Relaxed structures from a DFT study of these cases:
- rutile TiO2 with 1 Si for Ti in 16 formula units; stress-free
- anatase TiO2 with 1 Si for Ti in 16 formula units; stress-free
- α-PbO2-type TiO2 with 1 Si for Ti in 16 formula units; stress-free
- brookite TiO2 with 1 Si for Ti in 16 formula units; stress-free

They can include metastable forms, forms that only their symmetry keeps from distorting, and reference structures, such as a clean host or a free molecule. Many lattices were held, and may come from another functional. Learned potentials proposed many of the starting structures, and made any amorphous part.

A crystal, started in the rutile structure (Ti15SiO32), relaxed in PBEsol with the lattice free:
{"group": "Fmm2", "cell": {"a": 12.91, "b": 12.937, "c": 11.709}, "sites": [["O", "8c", 0, 0.0933, 0.0108], ["O", "8c", 0, 0.0933, 0.2382], ["O", "8c", 0, 0.0976, 0.7507], ["O", "8c", 0, 0.0976, 0.4984], ["O", "8d", 0.1436, 0, 0.1244], ["O", "8d", 0.152, 0, 0.3756], ["O", "8d", 0.1521, 0, 0.8736], ["O", "8d", 0.155, 0, 0.6244], ["O", "16e", 0.0973, 0.25, 0.3745], ["O", "16e", 0.0978, 0.2488, 0.6245], ["O", "16e", 0.2488, 0.1521, 0.9994], ["O", "16e", 0.2489, 0.152, 0.2496], ["Si", "4a", 0, 0, 0.1246], ["Ti", "4a", 0, 0, 0.3803], ["Ti", "4a", 0, 0, 0.6245], ["Ti", "4a", 0, 0, 0.8688], ["Ti", "8b", 0.25, 0.25, 0.125], ["Ti", "8b", 0.25, 0.25, 0.3751], ["Ti", "8c", 0, 0.2407, 0.249], ["Ti", "8c", 0, 0.2408, 0.0003], ["Ti", "8d", 0.2453, 0, 0.0033], ["Ti", "8d", 0.2461, 0, 0.2522]]}

A crystal, started in the rutile structure (Ti15SiO32), relaxed in r2SCAN+rVV10 with the lattice free:
{"group": "Fmmm", "cell": {"a": 11.748, "b": 12.886, "c": 12.906}, "sites": [["O", "8h", 0, 0.1432, 0.5], ["O", "8h", 0, 0.1551, 0], ["O", "16k", 0.25, 0.0974, 0.25], ["O", "16m", 0, 0.098, 0.2486], ["O", "16n", 0.1134, 0, 0.4067], ["O", "16n", 0.1262, 0, 0.0977], ["O", "16o", 0.249, 0.152, 0], ["O", "32p", 0.1251, 0.2487, 0.348], ["Si", "4b", 0, 0, 0.5], ["Ti", "4a", 0, 0, 0], ["Ti", "8c", 0, 0.25, 0.25], ["Ti", "8f", 0.25, 0.25, 0.25], ["Ti", "8g", 0.2454, 0, 0], ["Ti", "16n", 0.1243, 0, 0.2582], ["Ti", "16o", 0.1243, 0.2455, 0.5]]}

A crystal, started in the rutile structure (Ti15SiO32), relaxed in LDA with the lattice free:
{"group": "Fmmm", "cell": {"a": 11.628, "b": 12.8, "c": 12.817}, "sites": [["O", "8h", 0, 0.1435, 0.5], ["O", "8h", 0, 0.1547, 0], ["O", "16k", 0.25, 0.0976, 0.25], ["O", "16m", 0, 0.0981, 0.2488], ["O", "16n", 0.114, 0, 0.4064], ["O", "16n", 0.1261, 0, 0.098], ["O", "16o", 0.2489, 0.1518, 0], ["O", "32p", 0.1251, 0.249, 0.3482], ["Si", "4b", 0, 0, 0.5], ["Ti", "4a", 0, 0, 0], ["Ti", "8c", 0, 0.25, 0.25], ["Ti", "8f", 0.25, 0.25, 0.25], ["Ti", "8g", 0.2454, 0, 0], ["Ti", "16n", 0.1244, 0, 0.258], ["Ti", "16o", 0.1244, 0.2458, 0.5]]}

A crystal, started in the columbite structure (Ti15SiO32), relaxed in PBEsol with the lattice free:
{"group": "C2", "cell": {"a": 9.027, "b": 10.922, "c": 9.715, "beta": 90.25}, "sites": [["O", "4c", 0.1076, 0.0624, 0.847], ["O", "4c", 0.11, 0.9478, 0.0784], ["O", "4c", 0.1136, 0.0561, 0.3343], ["O", "4c", 0.1141, 0.4408, 0.0851], ["O", "4c", 0.115, 0.4397, 0.5831], ["O", "4c", 0.1155, 0.5586, 0.3336], ["O", "4c", 0.1155, 0.9407, 0.5886], ["O", "4c", 0.1156, 0.5584, 0.8354], ["O", "4c", 0.1253, 0.1835, 0.078], ["O", "4c", 0.1336, 0.3067, 0.3335], ["O", "4c", 0.1347, 0.6929, 0.0848], ["O", "4c", 0.135, 0.1898, 0.5856], ["O", "4c", 0.1351, 0.8076, 0.3332], ["O", "4c", 0.1376, 0.3095, 0.8326], ["O", "4c", 0.1376, 0.6899, 0.5857], ["O", "4c", 0.1401, 0.8074, 0.836], ["Si", "2a", 0, 0.0764, 0], ["Ti", "2a", 0, 0.5871, 0], ["Ti", "2b", 0, 0.0855, 0.5], ["Ti", "2b", 0, 0.5901, 0.5], ["Ti", "4c", 0.0002, 0.91, 0.2491], ["Ti", "4c", 0.0015, 0.4151, 0.7473], ["Ti", "4c", 0.2408, 0.1616, 0.2415], ["Ti", "4c", 0.2454, 0.1592, 0.754], ["Ti", "4c", 0.2471, 0.3377, 0.9982], ["Ti", "4c", 0.2497, 0.8339, 0.5016]]}

A crystal, started in the columbite structure (Ti15SiO32), loosely relaxed in r2SCAN+rVV10 with the lattice free:
{"group": "C2", "cell": {"a": 9.019, "b": 10.923, "c": 9.722, "beta": 90.24}, "sites": [["O", "4c", 0.1076, 0.062, 0.8477], ["O", "4c", 0.1101, 0.9481, 0.0784], ["O", "4c", 0.114, 0.0556, 0.3345], ["O", "4c", 0.1145, 0.4413, 0.0854], ["O", "4c", 0.1154, 0.4402, 0.5833], ["O", "4c", 0.1158, 0.5583, 0.3337], ["O", "4c", 0.1159, 0.941, 0.5889], ["O", "4c", 0.1161, 0.558, 0.8357], ["O", "4c", 0.1246, 0.1834, 0.0778], ["O", "4c", 0.1331, 0.3062, 0.3337], ["O", "4c", 0.1343, 0.6933, 0.085], ["O", "4c", 0.1346, 0.1901, 0.5859], ["O", "4c", 0.1347, 0.8072, 0.3335], ["O", "4c", 0.1373, 0.6903, 0.5861], ["O", "4c", 0.1373, 0.3093, 0.8328], ["O", "4c", 0.14, 0.8069, 0.8363], ["Si", "2a", 0, 0.077, 0], ["Ti", "2a", 0, 0.5874, 0], ["Ti", "2b", 0, 0.0855, 0.5], ["Ti", "2b", 0, 0.5903, 0.5], ["Ti", "4c", 0.0002, 0.9099, 0.2485], ["Ti", "4c", 0.0015, 0.4149, 0.7471], ["Ti", "4c", 0.2407, 0.1613, 0.2415], ["Ti", "4c", 0.2452, 0.159, 0.7542], ["Ti", "4c", 0.247, 0.3381, 0.9983], ["Ti", "4c", 0.2495, 0.8341, 0.5015]]}

A crystal, started in the columbite structure (Ti15SiO32), loosely relaxed in LDA with the lattice free:
{"group": "C2", "cell": {"a": 8.957, "b": 10.819, "c": 9.647, "beta": 90.25}, "sites": [["O", "4c", 0.1072, 0.0624, 0.8467], ["O", "4c", 0.1102, 0.9478, 0.0782], ["O", "4c", 0.1138, 0.0557, 0.3343], ["O", "4c", 0.1141, 0.4411, 0.0851], ["O", "4c", 0.1149, 0.4401, 0.583], ["O", "4c", 0.1155, 0.5582, 0.8352], ["O", "4c", 0.1155, 0.5584, 0.3338], ["O", "4c", 0.1155, 0.9409, 0.5888], ["O", "4c", 0.1256, 0.1841, 0.0775], ["O", "4c", 0.1337, 0.3065, 0.3335], ["O", "4c", 0.1346, 0.6931, 0.0849], ["O", "4c", 0.135, 0.1901, 0.5853], ["O", "4c", 0.1354, 0.8071, 0.3332], ["O", "4c", 0.1373, 0.309, 0.8324], ["O", "4c", 0.1377, 0.69, 0.5861], ["O", "4c", 0.1401, 0.8072, 0.8358], ["Si", "2a", 0, 0.0765, 0], ["Ti", "2a", 0, 0.5866, 0], ["Ti", "2b", 0, 0.0847, 0.5], ["Ti", "2b", 0, 0.5893, 0.5], ["Ti", "4c", 0.0005, 0.9105, 0.2487], ["Ti", "4c", 0.0013, 0.4156, 0.7476], ["Ti", "4c", 0.2413, 0.1622, 0.2421], ["Ti", "4c", 0.2453, 0.1595, 0.7535], ["Ti", "4c", 0.247, 0.3367, 0.9982], ["Ti", "4c", 0.2498, 0.8337, 0.5015]]}

A crystal, started in the brookite structure (32 O, 1 Si and 15 Ti atoms), relaxed in PBEsol with the lattice free:
48
Lattice="0.0105 5.4139 5.109 -0.0054 5.3987 -5.0928 -9.112 -0.0043 -0.0142" pbc="T T T"
Ti -1.102 4.889 -4.408
O -8.949 6.237 -4.198
O -4.423 6.151 -3.439
Ti -5.709 4.827 -3.229
O -2.042 4.816 -2.738
O -2.426 7.525 -2.728
O -6.971 5.988 -2.396
O -6.538 3.253 -2.22
Ti -1.114 8.641 -1.86
Ti -1.116 3.253 -1.819
Ti -3.373 5.847 -1.816
O -8.959 1.906 -1.63
O -8.951 7.315 -1.627
O -4.611 4.496 -1.534
O -4.513 1.937 -0.974
O -4.409 7.288 -0.954
O -0.046 4.619 -0.94
Si -5.674 3.265 -0.66
Ti -7.888 5.928 -0.705
Ti -5.657 8.618 -0.709
O -2.451 0.621 -0.182
O -2.062 3.304 -0.171
O -2.397 6.013 -0.181
O -2.023 8.728 -0.174
O -6.87 2.164 0.126
O -6.567 4.705 0.066
O -6.923 7.488 0.203
O -6.602 10.202 0.207
Ti -3.325 2.158 0.725
Ti -3.294 7.598 0.692
O -4.693 3.455 0.826
Ti -1.131 4.916 0.759
O -8.946 6.23 0.943
O -4.585 8.91 0.93
O -0.029 3.521 1.595
O -4.417 6.213 1.572
O -9.099 8.955 1.609
Ti -7.837 2.2 1.795
Ti -5.665 4.877 1.818
Ti -7.834 7.622 1.874
O -2.046 4.849 2.384
O -2.402 7.54 2.367
O -6.605 3.299 2.728
O -6.956 5.98 2.695
Ti -3.415 6.047 3.278
O -4.593 4.59 3.433
O -0.015 4.634 4.153
Ti -7.84 5.953 4.382

A crystal, started in the brookite structure (32 O, 1 Si and 15 Ti atoms), loosely relaxed in r2SCAN+rVV10 with the lattice free:
48
Lattice="0.01 5.4144 5.1122 -0.0051 5.3979 -5.0946 -9.1071 -0.0041 -0.0135" pbc="T T T"
Ti -1.102 4.892 -4.409
O -8.947 6.244 -4.203
O -4.425 6.156 -3.437
Ti -5.703 4.823 -3.224
O -2.045 4.809 -2.739
O -2.422 7.518 -2.729
O -6.963 5.993 -2.395
O -6.535 3.255 -2.214
Ti -1.115 8.637 -1.857
Ti -1.116 3.25 -1.818
Ti -3.37 5.849 -1.815
O -8.957 1.901 -1.631
O -8.949 7.308 -1.63
O -4.609 4.493 -1.532
O -4.515 1.939 -0.972
O -0.043 4.612 -0.935
O -4.411 7.284 -0.948
Si -5.669 3.26 -0.662
Ti -7.882 5.925 -0.708
Ti -5.656 8.619 -0.708
O -2.446 0.627 -0.183
O -2.067 3.312 -0.171
O -2.39 6.021 -0.182
O -2.025 8.734 -0.172
O -6.859 2.163 0.124
O -6.566 4.699 0.065
O -6.914 7.481 0.206
O -6.603 10.195 0.213
Ti -3.328 2.161 0.724
Ti -3.292 7.6 0.696
O -4.692 3.46 0.822
Ti -1.131 4.918 0.759
O -8.945 6.236 0.941
O -4.578 8.916 0.931
O -0.025 3.529 1.601
O -4.419 6.217 1.576
O -9.09 8.961 1.617
Ti -7.832 2.202 1.794
Ti -5.665 4.875 1.812
Ti -7.831 7.621 1.875
O -2.051 4.843 2.385
O -2.397 7.533 2.37
O -6.604 3.305 2.73
O -6.95 5.983 2.698
Ti -3.413 6.041 3.28
O -4.588 4.586 3.434
O -0.012 4.629 4.16
Ti -7.832 5.951 4.384

A crystal, started in the brookite structure (32 O, 1 Si and 15 Ti atoms), loosely relaxed in LDA with the lattice free:
48
Lattice="0.0085 5.3688 5.07 -0.0072 5.3534 -5.0536 -9.0403 -0.001 -0.014" pbc="T T T"
Ti -1.099 4.843 -4.375
O -8.881 6.188 -4.163
O -4.391 6.103 -3.417
Ti -5.664 4.781 -3.205
O -2.028 4.776 -2.715
O -2.41 7.459 -2.7
O -6.918 5.94 -2.379
O -6.49 3.225 -2.207
Ti -1.109 3.231 -1.805
Ti -3.347 5.808 -1.801
Ti -1.109 8.575 -1.843
O -8.888 1.894 -1.614
O -8.881 7.257 -1.611
O -4.578 4.46 -1.52
O -4.475 1.922 -0.968
O -0.049 4.582 -0.932
O -4.377 7.228 -0.948
Si -5.628 3.239 -0.658
Ti -7.823 5.891 -0.699
Ti -5.615 8.559 -0.706
O -2.43 0.614 -0.178
O -2.048 3.277 -0.166
O -2.379 5.963 -0.178
O -2.012 8.656 -0.17
O -6.815 2.146 0.124
O -6.518 4.669 0.064
O -6.868 7.426 0.198
O -6.556 10.117 0.203
Ti -3.303 2.137 0.721
Ti -1.121 4.869 0.749
Ti -3.275 7.529 0.688
O -4.657 3.428 0.824
O -8.877 6.182 0.942
O -4.552 8.839 0.926
O -0.032 3.491 1.58
O -4.384 6.164 1.558
O -9.032 8.885 1.595
Ti -7.779 2.176 1.782
Ti -5.628 4.834 1.802
Ti -7.777 7.558 1.857
O -2.035 4.809 2.371
O -2.382 7.478 2.351
O -6.556 3.277 2.705
O -6.902 5.935 2.673
Ti -3.381 5.997 3.25
O -4.557 4.552 3.409
O -0.018 4.595 4.117
Ti -7.78 5.914 4.348
